Relaxed point defects in W4Se4S4Mg3Cl6 (P1)

Each is one defect in a periodic cell, named by the atoms that it adds and removes. Nearby atoms may have rearranged, and its site needn't be the most stable one. Unless it was free, the lattice is the bulk crystal's, which may come from another functional.

One Cl vacancy (Cl41Mg21S28Se28W28, charge +1), relaxed in r2SCAN+rVV10:
146
Lattice="3.4812 6.1218 13.0994 9.3575 4.9702 -12.3344 -3.2274 16.6389 0.6859" pbc="T T T"
S 7.716 9.74 -10.645
Se 9.312 6.951 -10.526
S 7.708 15.273 -10.391
Se 6.1 18.045 -10.093
Cl 7.63 5.035 -7.333
Cl 7.627 8.724 -7.175
Cl 4.414 10.596 -7.171
Cl 7.639 12.434 -6.995
Cl 4.438 14.279 -6.987
Cl 7.655 16.145 -6.855
Cl 4.422 17.983 -6.809
Cl 7.627 19.862 -6.643
Cl 7.614 23.465 -6.471
Mg 5.47 4.967 -6.051
Mg 8.61 6.846 -5.89
Mg 5.458 8.681 -5.884
Mg 8.682 10.521 -5.741
Mg 5.474 12.378 -5.707
Mg 8.685 14.207 -5.564
Mg 5.492 16.075 -5.556
Mg 2.25 17.931 -5.517
Mg 8.671 17.896 -5.425
Mg 5.404 19.745 -5.377
Mg 8.388 21.6 -5.063
Cl 3.32 4.896 -4.76
Cl 6.477 6.768 -4.598
Cl 3.263 8.631 -4.603
Cl 9.744 8.598 -4.473
Cl 6.504 10.457 -4.457
Cl 3.276 12.306 -4.429
Cl 9.734 12.288 -4.29
Cl 6.521 14.182 -4.277
Cl 3.334 16.032 -4.261
Cl 9.742 16.023 -4.146
Cl 6.538 17.877 -4.11
Cl 3.278 19.711 -4.079
Cl 6.352 21.548 -3.847
Se 1.637 4.905 -1.473
Se 4.855 4.91 -1.398
S 0.026 7.679 -1.186
Se 1.635 10.461 -1.228
Se 4.84 10.454 -1.157
S 3.238 7.667 -1.113
Se 8.06 10.458 -1.091
S 6.449 7.675 -1.043
Se 11.266 10.455 -1.026
Se -1.578 16.008 -1.033
Se 1.624 16.004 -0.959
S 0.022 13.218 -0.921
S 3.23 13.228 -0.859
Se 4.84 16.007 -0.899
S 6.44 13.216 -0.796
Se 8.043 16.001 -0.845
S 9.656 13.223 -0.735
S 0.018 18.769 -0.668
S 3.224 18.761 -0.599
Se 4.823 21.547 -0.644
Se 8.047 21.554 -0.592
S 6.433 18.771 -0.544
S 9.648 18.764 -0.491
S 6.43 24.308 -0.294
S 9.648 24.318 -0.234
W -0.002 0.206 0.004
W 1.601 2.98 0.17
W -0.004 5.759 0.246
W 3.205 5.753 0.321
W -1.616 8.528 0.341
W 6.419 5.76 0.395
W 1.599 8.532 0.41
W 4.809 8.527 0.484
W 8.024 8.532 0.55
W -0.011 11.299 0.502
W 3.203 11.305 0.568
W 6.413 11.3 0.634
W -1.618 14.078 0.602
W 9.628 11.304 0.7
W 1.593 14.074 0.678
W 4.807 14.077 0.736
W 8.017 14.073 0.796
W 3.197 16.846 0.832
W -0.013 16.851 0.765
W 11.231 14.077 0.86
W 9.62 16.847 0.942
W 6.412 16.851 0.888
W 1.589 19.624 0.928
W 4.799 19.62 0.993
W 8.014 19.624 1.044
W 6.402 22.393 1.138
W 9.619 22.398 1.197
W 8.007 25.165 1.298
S 1.565 4.762 1.764
S 4.78 4.77 1.839
S 1.567 10.312 2.011
Se -0.04 7.532 2.051
Se 3.163 7.529 2.123
S 4.776 10.307 2.081
S 7.991 10.315 2.146
Se 6.385 7.536 2.197
S 11.199 10.304 2.213
S -1.655 15.858 2.203
Se -0.054 13.069 2.313
S 1.559 15.853 2.284
S 4.779 15.858 2.337
Se 3.171 13.072 2.379
Se 6.375 13.071 2.441
S 7.989 15.851 2.394
Se 9.593 13.077 2.504
Se -0.052 18.624 2.569
Se 3.157 18.619 2.636
S 4.768 21.401 2.591
S 7.983 21.406 2.643
Se 6.381 18.623 2.695
Se 9.582 18.618 2.747
Se 6.363 24.167 2.943
Cl 1.504 5.601 5.293
Cl 4.709 7.459 5.472
Cl 1.498 9.282 5.478
Cl 7.915 9.296 5.609
Cl 4.716 11.148 5.636
Cl 1.545 13.017 5.686
Cl 7.905 13.006 5.789
Cl 4.661 14.807 5.818
Cl 4.662 18.601 6.002
Cl 1.536 20.367 6.004
Cl 4.703 22.273 6.138
Mg 2.533 7.379 6.756
Mg 5.759 9.238 6.907
Mg 2.556 11.016 6.912
Mg 5.787 12.901 7.078
Mg 5.77 16.651 7.195
Mg -0.7 20.355 7.234
Mg 2.68 14.524 7.261
Mg 5.799 20.394 7.411
Mg 2.547 22.251 7.421
Mg 2.672 18.741 7.456
Cl 3.602 5.445 8
Cl 3.587 9.154 8.195
Cl 0.432 14.846 8.252
Cl 3.461 16.586 8.376
Cl 0.425 18.327 8.412
Cl 3.65 12.726 8.471
Cl 3.655 20.424 8.814
Cl 3.57 23.986 8.877
Se 1.911 11.033 11.553
S 3.512 8.244 11.672
Se 1.898 16.581 11.805

One Cl vacancy (Cl41Mg21S28Se28W28, charge -1), relaxed in r2SCAN+rVV10:
146
Lattice="3.4812 6.1218 13.0994 9.3575 4.9702 -12.3344 -3.2274 16.6389 0.6859" pbc="T T T"
S 7.719 9.738 -10.638
Se 9.317 6.952 -10.529
S 7.71 15.277 -10.384
Se 6.101 18.048 -10.09
Cl 7.635 5.046 -7.355
Cl 7.641 8.712 -7.166
Cl 4.445 10.58 -7.152
Cl 7.631 12.43 -6.988
Cl 4.408 14.259 -6.982
Cl 7.619 16.118 -6.836
Cl 4.414 17.986 -6.808
Cl 7.634 19.788 -6.685
Mg 5.481 4.977 -6.062
Mg 8.728 6.792 -5.882
Mg 5.477 8.66 -5.882
Mg 8.69 10.512 -5.739
Mg 5.451 12.365 -5.706
Mg 8.674 14.223 -5.563
Mg 5.452 16.063 -5.555
Mg 2.239 17.914 -5.53
Mg 8.666 17.93 -5.371
Mg 5.5 19.789 -5.371
Cl 3.302 4.914 -4.774
Cl 6.517 6.747 -4.603
Cl 3.337 8.608 -4.586
Cl 9.706 8.643 -4.45
Cl 6.523 10.456 -4.448
Cl 3.321 12.299 -4.408
Cl 9.709 12.309 -4.281
Cl 6.501 14.156 -4.272
Cl 3.284 16.003 -4.269
Cl 9.708 15.976 -4.129
Cl 6.473 17.818 -4.096
Cl 3.28 19.717 -4.096
Cl 6.522 21.544 -3.99
Se 1.632 4.91 -1.478
Se 4.853 4.913 -1.415
S 0.027 7.68 -1.18
Se 1.638 10.462 -1.22
Se 4.838 10.458 -1.16
S 3.235 7.671 -1.115
S 6.45 7.679 -1.055
Se 8.061 10.462 -1.097
Se 11.266 10.455 -1.03
Se -1.578 16.006 -1.039
Se 1.623 16.001 -0.97
S 0.021 13.218 -0.924
S 3.23 13.226 -0.859
Se 4.842 16.006 -0.907
S 6.442 13.218 -0.798
Se 8.048 16.003 -0.842
S 9.658 13.226 -0.735
S 0.016 18.769 -0.681
Se 4.832 21.547 -0.664
S 3.225 18.76 -0.614
Se 8.053 21.552 -0.594
S 6.442 18.771 -0.55
S 9.652 18.762 -0.476
S 6.435 24.308 -0.3
S 9.65 24.318 -0.228
W -0.001 0.209 -0.002
W 1.604 2.982 0.163
W -0.001 5.76 0.252
W 3.207 5.754 0.314
W 6.423 5.759 0.377
W -1.613 8.528 0.353
W 1.601 8.533 0.416
W 4.811 8.527 0.479
W 8.026 8.532 0.54
W -0.01 11.301 0.505
W 3.205 11.306 0.573
W 6.414 11.301 0.631
W -1.617 14.079 0.603
W 9.63 11.306 0.696
W 1.592 14.076 0.674
W 4.807 14.079 0.733
W 8.018 14.073 0.797
W 3.195 16.847 0.821
W -0.012 16.852 0.756
W 11.233 14.079 0.861
W 6.412 16.852 0.885
W 1.59 19.624 0.914
W 9.622 16.846 0.952
W 4.8 19.62 0.979
W 8.015 19.624 1.048
W 6.404 22.392 1.131
W 9.618 22.397 1.202
W 8.008 25.166 1.298
S 1.572 4.76 1.763
S 4.787 4.77 1.824
S 1.568 10.314 2.017
Se -0.037 7.531 2.062
Se 3.169 7.527 2.122
S 4.78 10.304 2.08
S 7.993 10.314 2.14
Se 6.388 7.531 2.185
S 11.201 10.306 2.209
S -1.652 15.863 2.2
Se -0.053 13.073 2.314
S 1.56 15.856 2.276
S 4.776 15.862 2.331
Se 3.171 13.078 2.381
Se 6.375 13.072 2.439
S 7.984 15.851 2.397
Se 9.594 13.077 2.504
Se -0.048 18.626 2.561
Se 3.156 18.622 2.625
S 4.767 21.399 2.577
S 7.98 21.407 2.646
Se 6.376 18.625 2.691
Se 9.58 18.619 2.76
Se 6.363 24.166 2.937
Cl 1.484 5.635 5.314
Cl 4.699 7.461 5.475
Cl 1.484 9.304 5.484
Cl 7.905 9.302 5.603
Cl 4.695 11.164 5.613
Cl 1.453 13.006 5.656
Cl 7.9 13.007 5.788
Cl 4.71 14.859 5.788
Cl -1.727 18.578 5.836
Cl 4.702 18.525 5.964
Cl 1.451 20.384 5.969
Cl 4.692 22.262 6.114
Mg 2.527 7.409 6.759
Mg 5.736 9.251 6.896
Mg 2.53 11.151 6.923
Mg -0.33 16.641 6.931
Mg 2.365 15.075 6.95
Mg 5.69 12.972 7.08
Mg 2.342 18.186 7.059
Mg 5.725 16.633 7.245
Mg -0.681 20.32 7.288
Mg 5.677 20.309 7.413
Mg 2.522 22.132 7.417
Cl 3.564 5.52 8.021
Cl 3.572 9.213 8.19
Cl 3.551 12.914 8.328
Cl 0.286 14.645 8.457
Cl 3.677 16.569 8.602
Cl 0.289 18.506 8.633
Cl 3.549 20.273 8.651
Cl 3.557 23.978 8.862
Se 1.911 11.038 11.557
S 3.511 8.247 11.666
Se 1.899 16.578 11.811

One Cl vacancy (Cl41Mg21S28Se28W28, atomic moments summing to 0.2 μB), relaxed in r2SCAN+rVV10:
146
Lattice="3.4812 6.1218 13.0994 9.3575 4.9702 -12.3344 -3.2274 16.6389 0.6859" pbc="T T T"
S 7.718 9.739 -10.632
Se 9.316 6.951 -10.522
S 7.71 15.275 -10.379
Se 6.101 18.047 -10.085
Cl 7.645 5.039 -7.351
Cl 7.639 8.717 -7.177
Cl 4.427 10.583 -7.164
Cl 7.63 12.43 -6.997
Cl 4.415 14.259 -6.994
Cl 7.63 16.13 -6.848
Cl 4.416 17.976 -6.815
Cl 7.645 19.816 -6.677
Mg 5.478 4.97 -6.063
Mg 8.684 6.818 -5.901
Mg 5.471 8.666 -5.886
Mg 8.684 10.517 -5.744
Mg 5.458 12.366 -5.712
Mg 8.675 14.215 -5.569
Mg 5.463 16.06 -5.561
Mg 2.241 17.912 -5.531
Mg 8.664 17.912 -5.396
Mg 5.467 19.764 -5.391
Cl 3.303 4.91 -4.778
Cl 6.517 6.749 -4.61
Cl 3.299 8.617 -4.6
Cl 9.724 8.618 -4.468
Cl 6.512 10.454 -4.457
Cl 3.29 12.299 -4.426
Cl 9.718 12.3 -4.291
Cl 6.505 14.165 -4.28
Cl 3.289 15.996 -4.278
Cl 9.721 16.002 -4.143
Cl 6.499 17.845 -4.11
Cl 3.294 19.712 -4.1
Cl 6.524 21.547 -3.967
Se 1.632 4.909 -1.468
Se 4.852 4.913 -1.403
S 0.026 7.678 -1.175
Se 1.635 10.461 -1.217
Se 4.839 10.456 -1.151
S 3.236 7.67 -1.107
Se 8.059 10.46 -1.086
S 6.45 7.678 -1.043
Se 11.264 10.455 -1.02
Se -1.581 16.007 -1.031
Se 1.622 16.001 -0.962
S 0.02 13.218 -0.919
S 3.23 13.226 -0.855
Se 4.841 16.007 -0.899
S 6.442 13.216 -0.79
Se 8.046 16.001 -0.835
S 9.657 13.224 -0.726
S 0.016 18.77 -0.672
Se 4.83 21.547 -0.651
S 3.225 18.762 -0.605
Se 8.049 21.552 -0.585
S 6.439 18.77 -0.542
S 9.65 18.762 -0.474
S 6.433 24.309 -0.29
S 9.648 24.317 -0.224
W 0 0.207 0.007
W 1.605 2.98 0.172
W -0.001 5.758 0.258
W 3.207 5.753 0.323
W 6.423 5.758 0.389
W -1.613 8.526 0.357
W 1.601 8.532 0.421
W 4.811 8.526 0.488
W -0.009 11.3 0.51
W 8.026 8.531 0.552
W 3.206 11.305 0.576
W 6.415 11.299 0.64
W -1.616 14.078 0.607
W 9.63 11.304 0.706
W 1.594 14.075 0.68
W 4.808 14.078 0.739
W 8.019 14.072 0.805
W 3.196 16.846 0.829
W -0.011 16.851 0.763
W 11.233 14.077 0.869
W 6.413 16.851 0.892
W 1.591 19.624 0.923
W 9.622 16.845 0.956
W 4.801 19.618 0.989
W 8.016 19.624 1.054
W 6.404 22.392 1.141
W 9.62 22.397 1.208
W 8.008 25.164 1.306
S 1.57 4.759 1.77
S 4.785 4.769 1.835
S 1.567 10.314 2.02
Se -0.038 7.531 2.065
Se 3.165 7.527 2.129
S 4.777 10.305 2.087
Se 6.386 7.531 2.196
S 7.992 10.314 2.151
S 11.201 10.304 2.218
S -1.651 15.861 2.206
Se -0.054 13.072 2.316
S 1.559 15.855 2.284
S 4.775 15.861 2.337
Se 3.17 13.077 2.384
Se 6.373 13.073 2.446
S 7.985 15.851 2.404
Se 9.593 13.077 2.513
Se -0.048 18.624 2.568
Se 3.155 18.62 2.633
S 4.767 21.398 2.587
Se 6.376 18.624 2.698
S 7.981 21.407 2.653
Se 9.579 18.619 2.763
Se 6.362 24.165 2.947
Cl 1.49 5.618 5.301
Cl 4.696 7.457 5.466
Cl 1.484 9.297 5.473
Cl 7.91 9.292 5.604
Cl 4.697 11.162 5.616
Cl 1.478 13.026 5.657
Cl 7.903 13.007 5.784
Cl 4.675 14.849 5.793
Cl -1.722 18.547 5.835
Cl 4.674 18.535 5.965
Cl 1.469 20.364 5.968
Cl 4.686 22.25 6.116
Mg 2.525 7.4 6.752
Mg 5.742 9.243 6.894
Mg 2.533 11.1 6.903
Mg 5.727 12.947 7.066
Mg 2.505 14.822 7.097
Mg -0.64 16.64 7.095
Mg 5.743 16.636 7.223
Mg 2.489 18.446 7.25
Mg -0.695 20.339 7.263
Mg 5.723 20.329 7.39
Mg 2.52 22.174 7.399
Cl 3.58 5.484 8.003
Cl 3.573 9.199 8.182
Cl 3.56 12.888 8.354
Cl 0.348 14.727 8.39
Cl 3.583 16.574 8.529
Cl 0.34 18.434 8.562
Cl 3.549 20.265 8.67
Cl 3.555 23.96 8.855
Se 1.909 11.036 11.565
S 3.51 8.246 11.676
Se 1.896 16.578 11.817

One Cl vacancy (Cl17Mg9S12Se12W12, charge -1), relaxed in HSE06:
62
Lattice="0.0101 -11.0925 -0.5012 -9.6316 -5.5458 -0.4484 2.9331 4.9705 -12.4663" pbc="T T T"
W -6.688 -11.456 -13.399
W -5.082 -8.686 -13.233
W -1.869 -8.682 -13.165
W -6.688 -5.908 -13.147
W -3.479 -5.912 -13.082
W -0.267 -5.907 -13.014
W -5.088 -3.135 -12.983
W -1.877 -3.137 -12.91
W 1.339 -3.135 -12.85
W -3.481 -0.363 -12.824
W -0.273 -0.367 -12.758
W 1.331 2.407 -12.6
S -5.114 -6.906 -11.651
Se -6.725 -9.685 -11.612
S -1.901 -6.899 -11.585
Se -3.506 -9.681 -11.54
S 1.31 -6.905 -11.52
Se -6.723 -4.136 -11.361
S -5.12 -1.353 -11.4
Se -3.52 -4.141 -11.295
S -1.907 -1.358 -11.321
S 1.309 -1.354 -11.267
Se -0.298 -4.137 -11.226
Se -0.31 1.408 -10.973
Cl -5.179 -9.734 -8.259
Cl -2.013 -7.926 -8.122
Cl -5.197 -6.054 -8.069
Cl 1.224 -6.041 -8.009
Cl -2.023 -4.201 -7.94
Cl -5.187 -2.382 -7.929
Cl 1.236 -2.338 -7.799
Cl 1.222 1.314 -7.622
Mg -7.37 -13.495 -7.138
Mg -7.37 -9.819 -6.976
Mg -4.144 -7.985 -6.81
Mg -7.376 -6.118 -6.791
Mg -0.931 -6.122 -6.688
Mg -3.802 -0.576 -6.659
Mg -4.159 -4.255 -6.629
Mg -1.092 -2.157 -6.63
Mg -1.121 0.977 -6.534
Cl -6.301 -11.714 -5.783
Cl -3.164 -9.805 -5.463
Cl -6.319 -8.022 -5.54
Cl 0.091 -8.027 -5.481
Cl -3.106 -6.183 -5.398
Cl -6.33 -4.33 -5.363
Cl 0.068 -4.281 -5.318
Cl -3.182 -2.567 -5.133
Cl 0.204 -0.635 -4.984
Se -7.984 -11.73 -2.388
Se -4.766 -11.728 -2.321
Se -7.979 -6.178 -2.131
Se -4.776 -6.182 -2.064
S -6.381 -8.965 -2.027
S -3.171 -8.958 -1.96
Se -1.56 -6.179 -2.002
S 0.043 -8.965 -1.9
S -6.385 -3.417 -1.777
Se -1.571 -0.637 -1.753
S -3.175 -3.424 -1.708
S 0.038 -3.416 -1.65
